Relaxed structures from a DFT study of these cases:
- the etch step (*Ge)(*Si)(*SiH)SiH + H2O2(g) → (*Ge)(*SiH)SiH(OH) + *Si(OH) (H2O2 breaking the Si-Si back bond; Ge in place of one of the site's Si neighbours) on Si(100)-(2×1), with one H on each dimer atom
- the etch step H2O2(g) → H2O (near the surface, with no covalent bond to it) + O (on its neighbour Si and a further Si), with the surface's Si-Si parted (the first reaction of H2O2 near the Si-Si back bond of (*Ge)(*Si)(*SiH)SiH; Ge in place of one of the site's Si neighbours) on Si(100)-(2×1), with one H on each dimer atom

They can include metastable forms and reference structures, such as a clean host or a free molecule. Learned potentials proposed many of the starting structures, and made any amorphous part.

A slab (GeH26O2Si55), relaxed in r2SCAN+rVV10 with the first 32 atoms held:
84
Lattice="10.8715 0 0 0 10.8715 0 0 0 25" pbc="T T F"
H 0.806 0.806 6.005
H 6.239 0.804 6
H 1.912 1.912 6.005
H 7.35 1.914 6
H 3.524 3.524 6.005
H 8.957 3.522 6
H 4.63 4.63 6.005
H 10.068 4.632 6
H 0.804 6.239 6
H 6.242 6.242 6.005
H 7.348 7.348 6.005
H 1.914 7.35 6
H 3.522 8.957 6
H 8.959 8.959 6.005
H 4.632 10.068 6
H 10.066 10.066 6.005
Si 0 0 6.928
Si 5.436 0 6.928
Si 2.718 2.718 6.928
Si 8.154 2.718 6.928
Si 0 5.436 6.928
Si 5.436 5.436 6.928
Si 2.718 8.154 6.928
Si 8.154 8.154 6.928
Si 4.077 1.359 8.287
Si 9.513 1.359 8.287
Si 1.359 4.077 8.287
Si 6.795 4.077 8.287
Si 4.077 6.795 8.287
Si 9.513 6.795 8.287
Si 1.359 9.513 8.287
Si 6.795 9.513 8.287
Si 8.13 0.024 9.643
Si 5.459 2.696 9.644
Si 10.85 2.74 9.643
Si 8.174 5.414 9.642
Si 2.696 5.458 9.645
Si 0.024 8.133 9.642
Si 5.411 8.176 9.643
Si 2.742 10.845 9.644
Si 1.361 1.356 10.916
Si 4.08 4.079 10.92
Si 6.79 6.792 10.919
Si 9.514 9.514 10.916
Si 6.793 1.358 11.085
Si 9.511 4.078 11.078
Si 1.364 6.802 11.082
Si 4.074 9.507 11.088
Si 0.001 0 12.235
Si 2.73 2.706 12.226
Si 5.43 5.44 12.244
Si 8.147 8.16 12.227
Si 8.157 2.72 12.481
Si 10.855 5.458 12.465
Si 2.721 8.147 12.499
Si 5.433 10.867 12.485
Si 9.585 1.282 13.724
Si 3.998 1.428 13.726
Ge 1.421 4.01 13.744
Si 6.726 4.153 13.721
Si 9.425 6.875 13.715
Si 6.865 9.432 13.723
Si 1.288 9.593 13.729
Si 4.163 6.726 13.754
Si 4.951 3.206 14.941
Si 7.648 5.943 14.944
Si 10.344 8.673 14.921
Si 8.644 10.374 14.939
Si 2.212 0.505 14.958
Si 0.491 2.182 14.968
Si 3.27 4.919 14.956
Si 5.953 7.651 14.963
H 5.33 2.825 16.334
H 8.044 5.56 16.332
O 2.716 8.118 16.319
H 10.705 8.294 16.328
H 8.278 10.744 16.338
H 2.591 0.142 16.353
H 0.11 2.559 16.361
H 2.887 5.225 16.373
H 5.598 8.03 16.358
H 1.772 8.266 16.488
H 3.237 6.672 17.404
O 3.15 7.617 17.608

A slab (GeH26O2Si55), relaxed in r2SCAN+rVV10 with the first 32 atoms held:
84
Lattice="10.8715 0 0 0 10.8715 0 0 0 25" pbc="T T F"
H 0.806 0.806 6.005
H 6.239 0.804 6
H 1.912 1.912 6.005
H 7.35 1.914 6
H 3.524 3.524 6.005
H 8.957 3.522 6
H 4.63 4.63 6.005
H 10.068 4.632 6
H 0.804 6.239 6
H 6.242 6.242 6.005
H 7.348 7.348 6.005
H 1.914 7.35 6
H 3.522 8.957 6
H 8.959 8.959 6.005
H 4.632 10.068 6
H 10.066 10.066 6.005
Si 0 0 6.928
Si 5.436 0 6.928
Si 2.718 2.718 6.928
Si 8.154 2.718 6.928
Si 0 5.436 6.928
Si 5.436 5.436 6.928
Si 2.718 8.154 6.928
Si 8.154 8.154 6.928
Si 4.077 1.359 8.287
Si 9.513 1.359 8.287
Si 1.359 4.077 8.287
Si 6.795 4.077 8.287
Si 4.077 6.795 8.287
Si 9.513 6.795 8.287
Si 1.359 9.513 8.287
Si 6.795 9.513 8.287
Si 8.131 0.023 9.643
Si 5.46 2.695 9.643
Si 10.851 2.74 9.644
Si 8.174 5.413 9.641
Si 2.695 5.459 9.644
Si 0.024 8.133 9.642
Si 5.41 8.178 9.644
Si 2.74 10.847 9.644
Si 1.358 1.354 10.92
Si 4.078 4.076 10.918
Si 6.791 6.794 10.915
Si 9.516 9.516 10.917
Si 6.795 1.358 11.085
Si 9.511 4.078 11.079
Si 1.363 6.802 11.082
Si 4.072 9.51 11.088
Si 2.728 2.706 12.228
Si 5.436 5.434 12.236
Si 8.149 8.158 12.224
Si 0.007 10.863 12.242
Si 5.43 0.001 12.485
Si 8.16 2.715 12.483
Si 10.854 5.46 12.466
Si 2.715 8.155 12.499
Si 9.589 1.276 13.726
Si 3.994 1.429 13.731
Ge 1.417 4.008 13.746
Si 6.727 4.149 13.72
Si 4.161 6.724 13.735
Si 9.433 6.885 13.716
Si 6.872 9.442 13.716
Si 1.284 9.586 13.75
Si 4.952 3.208 14.945
Si 7.66 5.937 14.935
Si 5.965 7.641 14.927
Si 8.653 10.364 14.941
Si 2.215 0.496 14.969
Si 0.495 2.176 14.974
Si 3.269 4.922 14.954
Si 10.354 8.664 14.953
H 5.331 2.835 16.339
H 8.036 5.568 16.333
H 5.643 8.017 16.341
H 8.266 10.744 16.333
H 2.607 0.131 16.359
H 0.11 2.561 16.364
H 2.899 5.291 16.362
O 2.712 8.167 16.356
H 10.69 8.275 16.351
H 2.567 7.222 16.521
H 4.223 8.608 17.388
O 3.282 8.582 17.621

A slab (GeH26O2Si55), relaxed in r2SCAN+rVV10 with the first 32 atoms held:
84
Lattice="10.8715 0 0 0 10.8715 0 0 0 25" pbc="T T F"
H 0.806 0.806 6.005
H 6.239 0.804 6
H 1.912 1.912 6.005
H 7.35 1.914 6
H 3.524 3.524 6.005
H 8.957 3.522 6
H 4.63 4.63 6.005
H 10.068 4.632 6
H 0.804 6.239 6
H 6.242 6.242 6.005
H 7.348 7.348 6.005
H 1.914 7.35 6
H 3.522 8.957 6
H 8.959 8.959 6.005
H 4.632 10.068 6
H 10.066 10.066 6.005
Si 0 0 6.928
Si 5.436 0 6.928
Si 2.718 2.718 6.928
Si 8.154 2.718 6.928
Si 0 5.436 6.928
Si 5.436 5.436 6.928
Si 2.718 8.154 6.928
Si 8.154 8.154 6.928
Si 4.077 1.359 8.287
Si 9.513 1.359 8.287
Si 1.359 4.077 8.287
Si 6.795 4.077 8.287
Si 4.077 6.795 8.287
Si 9.513 6.795 8.287
Si 1.359 9.513 8.287
Si 6.795 9.513 8.287
Si 8.13 0.023 9.641
Si 5.459 2.696 9.643
Si 10.852 2.745 9.642
Si 8.177 5.416 9.641
Si 2.695 5.457 9.648
Si 0.025 8.131 9.645
Si 5.41 8.174 9.643
Si 2.739 10.844 9.643
Si 1.361 1.36 10.914
Si 4.08 4.077 10.924
Si 6.792 6.793 10.917
Si 9.512 9.513 10.916
Si 6.795 1.359 11.079
Si 9.528 4.096 11.078
Si 1.361 6.797 11.09
Si 4.059 9.492 11.085
Si 10.87 0.006 12.228
Si 2.73 2.704 12.232
Si 5.437 5.438 12.242
Si 8.145 8.159 12.23
Si 8.17 2.734 12.455
Si 10.867 5.466 12.5
Si 2.711 8.133 12.518
Si 5.421 10.855 12.457
Si 9.582 1.303 13.701
Si 4.008 1.407 13.708
Si 6.746 4.149 13.704
Si 9.423 6.896 13.742
Si 6.843 9.437 13.704
Si 1.26 9.589 13.731
Ge 1.451 4.011 13.777
Si 4.164 6.7 13.763
Si 2.212 0.494 14.94
Si 4.998 3.161 14.913
Si 7.643 5.943 14.945
Si 10.285 8.737 14.938
Si 8.596 10.424 14.901
Si 0.492 2.174 14.967
Si 3.335 4.871 14.994
Si 5.947 7.653 14.954
O 1.411 6.838 15.725
H 2.591 0.098 16.333
H 5.398 2.761 16.296
H 8.029 5.559 16.337
H 5.586 8.039 16.35
H 8.22 10.807 16.295
H 0.109 2.529 16.367
H 3.098 5.103 16.447
H 1.069 6.255 16.419
H 10.556 8.514 16.394
O 2.262 7.723 16.489
H 1.688 8.508 16.551

A slab (GeH26O2Si55), relaxed in r2SCAN+rVV10 with the first 32 atoms held:
84
Lattice="10.8715 0 0 0 10.8715 0 0 0 25" pbc="T T F"
H 0.806 0.806 6.005
H 6.239 0.804 6
H 1.912 1.912 6.005
H 7.35 1.914 6
H 3.524 3.524 6.005
H 8.957 3.522 6
H 4.63 4.63 6.005
H 10.068 4.632 6
H 0.804 6.239 6
H 6.242 6.242 6.005
H 7.348 7.348 6.005
H 1.914 7.35 6
H 3.522 8.957 6
H 8.959 8.959 6.005
H 4.632 10.068 6
H 10.066 10.066 6.005
Si 0 0 6.928
Si 5.436 0 6.928
Si 2.718 2.718 6.928
Si 8.154 2.718 6.928
Si 0 5.436 6.928
Si 5.436 5.436 6.928
Si 2.718 8.154 6.928
Si 8.154 8.154 6.928
Si 4.077 1.359 8.287
Si 9.513 1.359 8.287
Si 1.359 4.077 8.287
Si 6.795 4.077 8.287
Si 4.077 6.795 8.287
Si 9.513 6.795 8.287
Si 1.359 9.513 8.287
Si 6.795 9.513 8.287
Si 8.13 0.024 9.643
Si 5.46 2.695 9.643
Si 10.85 2.74 9.643
Si 8.174 5.414 9.642
Si 2.695 5.459 9.644
Si 0.024 8.133 9.642
Si 5.412 8.176 9.644
Si 2.742 10.845 9.644
Si 1.36 1.356 10.918
Si 4.08 4.079 10.919
Si 6.789 6.792 10.919
Si 9.513 9.514 10.916
Si 6.794 1.358 11.085
Si 9.511 4.078 11.078
Si 1.364 6.803 11.082
Si 4.075 9.508 11.088
Si 2.727 2.71 12.224
Si 5.43 5.439 12.243
Si 8.146 8.16 12.226
Si 0.003 10.868 12.236
Si 8.156 2.719 12.482
Si 10.857 5.457 12.466
Si 2.725 8.146 12.5
Si 5.436 10.867 12.485
Si 9.585 1.279 13.723
Si 4.006 1.437 13.72
Ge 1.43 4.019 13.748
Si 6.724 4.154 13.723
Si 9.425 6.874 13.714
Si 6.865 9.43 13.726
Si 1.288 9.586 13.733
Si 4.163 6.72 13.754
Si 2.207 0.516 14.932
Si 4.946 3.215 14.946
Si 7.649 5.944 14.944
Si 10.346 8.67 14.926
Si 8.646 10.371 14.94
Si 0.488 2.192 14.963
Si 3.265 4.931 14.985
Si 5.951 7.649 14.963
H 2.59 0.189 16.344
H 5.334 2.816 16.332
H 8.045 5.561 16.332
O 2.752 8.161 16.335
H 10.708 8.282 16.331
H 8.278 10.742 16.339
H 0.117 2.551 16.363
H 2.89 5.266 16.387
H 5.596 8.03 16.358
H 1.809 8.018 16.513
H 3.225 9.659 17.37
O 3.188 8.717 17.6

A slab (GeH26O2Si55), relaxed in r2SCAN+rVV10 with the first 32 atoms held:
84
Lattice="10.8715 0 0 0 10.8715 0 0 0 25" pbc="T T F"
H 0.806 0.806 6.005
H 6.239 0.804 6
H 1.912 1.912 6.005
H 7.35 1.914 6
H 3.524 3.524 6.005
H 8.957 3.522 6
H 4.63 4.63 6.005
H 10.068 4.632 6
H 0.804 6.239 6
H 6.242 6.242 6.005
H 7.348 7.348 6.005
H 1.914 7.35 6
H 3.522 8.957 6
H 8.959 8.959 6.005
H 4.632 10.068 6
H 10.066 10.066 6.005
Si 0 0 6.928
Si 5.436 0 6.928
Si 2.718 2.718 6.928
Si 8.154 2.718 6.928
Si 0 5.436 6.928
Si 5.436 5.436 6.928
Si 2.718 8.154 6.928
Si 8.154 8.154 6.928
Si 4.077 1.359 8.287
Si 9.513 1.359 8.287
Si 1.359 4.077 8.287
Si 6.795 4.077 8.287
Si 4.077 6.795 8.287
Si 9.513 6.795 8.287
Si 1.359 9.513 8.287
Si 6.795 9.513 8.287
Si 8.13 0.024 9.642
Si 5.459 2.696 9.644
Si 10.85 2.741 9.644
Si 8.174 5.414 9.642
Si 2.696 5.458 9.644
Si 0.025 8.132 9.642
Si 5.411 8.176 9.644
Si 2.741 10.846 9.644
Si 1.36 1.357 10.918
Si 4.08 4.079 10.921
Si 6.79 6.792 10.919
Si 9.515 9.514 10.915
Si 6.794 1.359 11.083
Si 9.511 4.079 11.08
Si 1.364 6.8 11.082
Si 4.072 9.507 11.087
Si 0 0 12.235
Si 2.727 2.71 12.228
Si 5.431 5.44 12.244
Si 8.151 8.157 12.225
Si 8.156 2.719 12.481
Si 10.857 5.457 12.469
Si 2.721 8.147 12.499
Si 5.432 10.869 12.481
Si 9.581 1.278 13.723
Si 4.007 1.437 13.723
Si 6.722 4.149 13.721
Si 9.434 6.882 13.718
Si 6.872 9.44 13.716
Si 1.275 9.58 13.729
Ge 1.429 4.018 13.751
Si 4.153 6.717 13.754
Si 2.203 0.514 14.927
Si 7.66 5.935 14.936
Si 5.966 7.64 14.929
Si 8.651 10.365 14.94
Si 0.483 2.19 14.966
Si 4.943 3.218 14.95
Si 3.259 4.932 14.992
Si 10.352 8.665 14.953
H 2.585 0.144 16.332
H 5.337 2.818 16.334
H 8.038 5.567 16.333
H 5.658 8.033 16.343
O 2.745 8.143 16.321
H 8.265 10.748 16.331
H 0.115 2.546 16.368
H 2.888 5.283 16.39
H 10.705 8.29 16.351
H 2.583 9.087 16.479
H 4.214 7.659 17.394
O 3.27 7.736 17.609

A slab (GeH26O2Si55), relaxed in r2SCAN+rVV10 with the first 32 atoms held:
84
Lattice="10.8715 0 0 0 10.8715 0 0 0 25" pbc="T T F"
H 0.806 0.806 6.005
H 6.239 0.804 6
H 1.912 1.912 6.005
H 7.35 1.914 6
H 3.524 3.524 6.005
H 8.957 3.522 6
H 4.63 4.63 6.005
H 10.068 4.632 6
H 0.804 6.239 6
H 6.242 6.242 6.005
H 7.348 7.348 6.005
H 1.914 7.35 6
H 3.522 8.957 6
H 8.959 8.959 6.005
H 4.632 10.068 6
H 10.066 10.066 6.005
Si 0 0 6.928
Si 5.436 0 6.928
Si 2.718 2.718 6.928
Si 8.154 2.718 6.928
Si 0 5.436 6.928
Si 5.436 5.436 6.928
Si 2.718 8.154 6.928
Si 8.154 8.154 6.928
Si 4.077 1.359 8.287
Si 9.513 1.359 8.287
Si 1.359 4.077 8.287
Si 6.795 4.077 8.287
Si 4.077 6.795 8.287
Si 9.513 6.795 8.287
Si 1.359 9.513 8.287
Si 6.795 9.513 8.287
Si 8.129 0.024 9.643
Si 5.459 2.694 9.644
Si 10.852 2.741 9.645
Si 8.176 5.413 9.641
Si 2.695 5.456 9.644
Si 0.023 8.131 9.641
Si 5.411 8.179 9.643
Si 2.741 10.848 9.644
Si 1.363 1.359 10.922
Si 4.077 4.074 10.921
Si 6.794 6.795 10.914
Si 9.512 9.513 10.914
Si 6.793 1.359 11.087
Si 9.512 4.076 11.08
Si 1.359 6.795 11.08
Si 4.077 9.515 11.087
Si 2.731 2.706 12.242
Si 5.44 5.434 12.23
Si 8.148 8.159 12.228
Si 0.001 10.868 12.229
Si 5.433 0.004 12.494
Si 8.157 2.718 12.483
Si 10.853 5.454 12.474
Si 2.718 8.15 12.482
Si 9.583 1.271 13.721
Si 4.003 1.436 13.749
Si 6.721 4.151 13.721
Si 4.164 6.723 13.719
Si 9.427 6.88 13.721
Si 6.87 9.437 13.725
Si 1.282 9.584 13.719
Ge 1.422 4.011 13.764
Si 7.646 5.942 14.941
Si 5.947 7.647 14.943
Si 10.364 8.661 14.94
Si 8.658 10.36 14.944
Si 2.215 0.482 14.958
Si 0.492 2.163 14.966
Si 4.954 3.22 14.967
Si 3.273 4.939 14.962
H 2.58 0.066 16.342
H 5.369 2.856 16.35
H 2.904 5.378 16.348
H 8.029 5.565 16.334
H 5.562 8.022 16.336
H 10.742 8.279 16.333
H 8.284 10.744 16.338
H 0.079 2.523 16.36
O 2.776 2.657 17.401
H 1.857 2.586 17.697
H 3.375 4.382 17.856
O 3.315 3.572 18.387

A slab (GeH26O2Si55), relaxed in r2SCAN+rVV10 with the first 32 atoms held:
84
Lattice="10.8715 0 0 0 10.8715 0 0 0 25" pbc="T T F"
H 0.806 0.806 6.005
H 6.239 0.804 6
H 1.912 1.912 6.005
H 7.35 1.914 6
H 3.524 3.524 6.005
H 8.957 3.522 6
H 4.63 4.63 6.005
H 10.068 4.632 6
H 0.804 6.239 6
H 6.242 6.242 6.005
H 7.348 7.348 6.005
H 1.914 7.35 6
H 3.522 8.957 6
H 8.959 8.959 6.005
H 4.632 10.068 6
H 10.066 10.066 6.005
Si 0 0 6.928
Si 5.436 0 6.928
Si 2.718 2.718 6.928
Si 8.154 2.718 6.928
Si 0 5.436 6.928
Si 5.436 5.436 6.928
Si 2.718 8.154 6.928
Si 8.154 8.154 6.928
Si 4.077 1.359 8.287
Si 9.513 1.359 8.287
Si 1.359 4.077 8.287
Si 6.795 4.077 8.287
Si 4.077 6.795 8.287
Si 9.513 6.795 8.287
Si 1.359 9.513 8.287
Si 6.795 9.513 8.287
Si 8.129 0.024 9.643
Si 5.46 2.695 9.643
Si 10.851 2.741 9.645
Si 8.175 5.413 9.642
Si 2.695 5.457 9.644
Si 0.023 8.132 9.641
Si 5.412 8.178 9.644
Si 2.741 10.848 9.644
Si 1.362 1.359 10.921
Si 4.078 4.075 10.92
Si 6.793 6.794 10.916
Si 9.512 9.514 10.914
Si 6.793 1.359 11.086
Si 9.511 4.077 11.08
Si 1.359 6.796 11.08
Si 4.077 9.514 11.087
Si 2.732 2.706 12.237
Si 5.439 5.433 12.233
Si 8.148 8.159 12.229
Si 0.002 10.868 12.231
Si 5.433 0.004 12.492
Si 8.154 2.72 12.484
Si 10.853 5.454 12.473
Si 2.718 8.149 12.484
Si 9.579 1.27 13.72
Si 4.004 1.437 13.744
Si 6.717 4.149 13.726
Si 4.159 6.719 13.724
Si 9.427 6.879 13.721
Si 6.869 9.436 13.725
Si 1.284 9.585 13.722
Ge 1.43 4.016 13.758
Si 7.645 5.943 14.94
Si 5.945 7.648 14.942
Si 10.365 8.66 14.941
Si 8.657 10.358 14.944
Si 2.22 0.484 14.957
Si 0.497 2.162 14.951
Si 4.946 3.221 14.97
Si 3.268 4.943 14.981
H 2.589 0.088 16.344
H 5.361 2.839 16.349
H 8.028 5.568 16.334
H 5.565 8.024 16.336
H 10.741 8.278 16.335
H 8.282 10.743 16.337
H 0.099 2.532 16.351
H 2.887 5.352 16.364
H 1.719 2.996 17.368
O 2.665 2.967 17.587
O 2.701 1.793 18.441
H 2.886 2.209 19.293

A slab (GeH26O2Si55), relaxed in r2SCAN+rVV10 with the first 32 atoms held:
84
Lattice="10.8715 0 0 0 10.8715 0 0 0 25" pbc="T T F"
H 0.806 0.806 6.005
H 6.239 0.804 6
H 1.912 1.912 6.005
H 7.35 1.914 6
H 3.524 3.524 6.005
H 8.957 3.522 6
H 4.63 4.63 6.005
H 10.068 4.632 6
H 0.804 6.239 6
H 6.242 6.242 6.005
H 7.348 7.348 6.005
H 1.914 7.35 6
H 3.522 8.957 6
H 8.959 8.959 6.005
H 4.632 10.068 6
H 10.066 10.066 6.005
Si 0 0 6.928
Si 5.436 0 6.928
Si 2.718 2.718 6.928
Si 8.154 2.718 6.928
Si 0 5.436 6.928
Si 5.436 5.436 6.928
Si 2.718 8.154 6.928
Si 8.154 8.154 6.928
Si 4.077 1.359 8.287
Si 9.513 1.359 8.287
Si 1.359 4.077 8.287
Si 6.795 4.077 8.287
Si 4.077 6.795 8.287
Si 9.513 6.795 8.287
Si 1.359 9.513 8.287
Si 6.795 9.513 8.287
Si 8.132 0.023 9.644
Si 5.46 2.695 9.643
Si 10.85 2.74 9.644
Si 8.175 5.413 9.641
Si 2.694 5.459 9.645
Si 0.023 8.133 9.642
Si 5.41 8.177 9.644
Si 2.741 10.846 9.644
Si 1.358 1.355 10.919
Si 4.079 4.078 10.918
Si 6.793 6.794 10.916
Si 9.517 9.517 10.919
Si 6.795 1.358 11.084
Si 9.511 4.078 11.079
Si 1.361 6.801 11.083
Si 4.072 9.507 11.088
Si 2.727 2.708 12.225
Si 5.438 5.435 12.236
Si 8.15 8.159 12.226
Si 0.01 10.864 12.243
Si 8.161 2.715 12.482
Si 10.851 5.461 12.469
Si 2.713 8.152 12.5
Si 5.43 10.87 12.481
Si 9.587 1.274 13.725
Si 3.996 1.429 13.722
Ge 1.418 4.011 13.746
Si 6.727 4.148 13.72
Si 4.157 6.717 13.736
Si 9.431 6.887 13.723
Si 6.872 9.443 13.717
Si 1.281 9.582 13.752
Si 4.951 3.204 14.939
Si 7.658 5.936 14.94
Si 5.962 7.642 14.927
Si 8.654 10.362 14.944
Si 2.213 0.502 14.959
Si 0.492 2.179 14.97
Si 3.271 4.918 14.956
Si 10.357 8.663 14.962
H 5.33 2.823 16.332
H 8.033 5.569 16.338
H 5.595 8.026 16.331
O 2.663 8.124 16.338
H 8.264 10.75 16.332
H 2.61 0.156 16.354
H 0.113 2.557 16.364
H 2.914 5.236 16.375
H 10.705 8.276 16.358
H 3.595 8.301 16.542
H 2.202 6.624 17.375
O 2.207 7.569 17.596

A slab (GeH26O2Si55), relaxed in r2SCAN+rVV10 with the first 32 atoms held:
84
Lattice="10.8715 0 0 0 10.8715 0 0 0 25" pbc="T T F"
H 0.806 0.806 6.005
H 6.239 0.804 6
H 1.912 1.912 6.005
H 7.35 1.914 6
H 3.524 3.524 6.005
H 8.957 3.522 6
H 4.63 4.63 6.005
H 10.068 4.632 6
H 0.804 6.239 6
H 6.242 6.242 6.005
H 7.348 7.348 6.005
H 1.914 7.35 6
H 3.522 8.957 6
H 8.959 8.959 6.005
H 4.632 10.068 6
H 10.066 10.066 6.005
Si 0 0 6.928
Si 5.436 0 6.928
Si 2.718 2.718 6.928
Si 8.154 2.718 6.928
Si 0 5.436 6.928
Si 5.436 5.436 6.928
Si 2.718 8.154 6.928
Si 8.154 8.154 6.928
Si 4.077 1.359 8.287
Si 9.513 1.359 8.287
Si 1.359 4.077 8.287
Si 6.795 4.077 8.287
Si 4.077 6.795 8.287
Si 9.513 6.795 8.287
Si 1.359 9.513 8.287
Si 6.795 9.513 8.287
Si 8.128 0.026 9.64
Si 5.452 2.7 9.643
Si 2.697 5.453 9.644
Si 0.032 8.118 9.636
Si 5.417 8.17 9.64
Si 2.732 10.868 9.632
Si 10.851 2.743 9.65
Si 8.173 5.413 9.661
Si 1.363 1.368 10.934
Si 4.052 4.056 10.932
Si 6.766 6.778 10.947
Si 9.515 9.5 10.889
Si 4.092 9.545 11.038
Si 6.796 1.375 11.077
Si 9.533 4.086 11.102
Si 1.37 6.786 11.085
Si 8.167 8.143 12.213
Si 10.861 10.858 12.21
Si 2.724 2.703 12.282
Si 5.394 5.395 12.277
Si 2.727 8.208 12.416
Si 5.441 0.007 12.466
Si 8.15 2.732 12.483
Si 0.033 5.434 12.522
Si 9.555 1.248 13.689
Si 4.02 1.407 13.747
Si 4.24 6.898 13.661
Si 9.448 6.872 13.716
Si 6.923 9.478 13.677
Si 1.283 9.583 13.696
Si 6.713 4.148 13.759
Ge 1.421 3.953 13.853
Si 2.201 0.469 14.941
Si 0.434 2.094 14.944
Si 7.662 5.958 14.94
O 3.341 6.136 14.9
Si 6.036 7.725 14.901
Si 10.375 8.658 14.928
Si 8.676 10.36 14.931
Si 5.047 3.097 15.039
Si 3.028 4.202 15.656
H 3.262 6.649 15.718
H 2.567 0.05 16.327
H 0.034 2.442 16.34
H 5.622 2.497 16.284
H 8.028 5.607 16.344
H 5.548 8.084 16.27
H 10.764 8.279 16.32
H 8.277 10.742 16.318
H 2.58 2.915 16.354
O 2.885 5.191 17.008
H 2.603 4.703 17.785

A slab (GeH26O2Si55), relaxed in r2SCAN+rVV10 with the first 32 atoms held:
84
Lattice="10.8715 0 0 0 10.8715 0 0 0 25" pbc="T T F"
H 0.806 0.806 6.005
H 6.239 0.804 6
H 1.912 1.912 6.005
H 7.35 1.914 6
H 3.524 3.524 6.005
H 8.957 3.522 6
H 4.63 4.63 6.005
H 10.068 4.632 6
H 0.804 6.239 6
H 6.242 6.242 6.005
H 7.348 7.348 6.005
H 1.914 7.35 6
H 3.522 8.957 6
H 8.959 8.959 6.005
H 4.632 10.068 6
H 10.066 10.066 6.005
Si 0 0 6.928
Si 5.436 0 6.928
Si 2.718 2.718 6.928
Si 8.154 2.718 6.928
Si 0 5.436 6.928
Si 5.436 5.436 6.928
Si 2.718 8.154 6.928
Si 8.154 8.154 6.928
Si 4.077 1.359 8.287
Si 9.513 1.359 8.287
Si 1.359 4.077 8.287
Si 6.795 4.077 8.287
Si 4.077 6.795 8.287
Si 9.513 6.795 8.287
Si 1.359 9.513 8.287
Si 6.795 9.513 8.287
Si 2.724 0.014 9.62
Si 8.128 0.024 9.638
Si 5.452 2.701 9.647
Si 2.698 5.447 9.644
Si 0.031 8.113 9.638
Si 5.426 8.16 9.633
Si 10.851 2.746 9.653
Si 8.173 5.413 9.674
Si 1.36 1.374 10.942
Si 4.055 4.06 10.94
Si 9.507 9.491 10.887
Si 6.748 6.763 10.968
Si 4.105 9.568 10.987
Si 6.801 1.375 11.076
Si 9.544 4.084 11.122
Si 1.375 6.78 11.086
Si 8.17 8.123 12.214
Si 10.843 10.862 12.2
Si 2.744 2.692 12.292
Si 5.337 5.421 12.321
Si 2.735 8.257 12.345
Si 5.457 10.849 12.447
Si 8.137 2.74 12.492
Si 0.061 5.422 12.561
Si 9.539 1.244 13.687
Si 4.027 1.35 13.728
Si 9.44 6.851 13.729
Si 4.169 6.981 13.686
Si 6.918 9.442 13.681
Si 1.269 9.57 13.658
Si 6.681 4.148 13.763
Ge 1.486 3.915 13.922
H 2.209 6.343 14.64
Si 2.198 0.423 14.923
O 3.119 6.524 14.912
Si 6.009 7.706 14.933
Si 10.374 8.65 14.918
Si 8.668 10.347 14.928
Si 0.429 2.054 14.952
Si 7.643 5.945 14.955
Si 5.106 2.971 15.053
Si 3.073 3.912 15.848
H 5.757 2.317 16.23
H 5.585 8.106 16.308
H 10.787 8.284 16.306
H 8.278 10.725 16.317
H 2.568 10.863 16.303
H 0.04 2.386 16.353
H 8.016 5.591 16.355
H 2.567 2.705 16.566
H 3.219 5.913 16.75
O 3.042 5.017 17.059
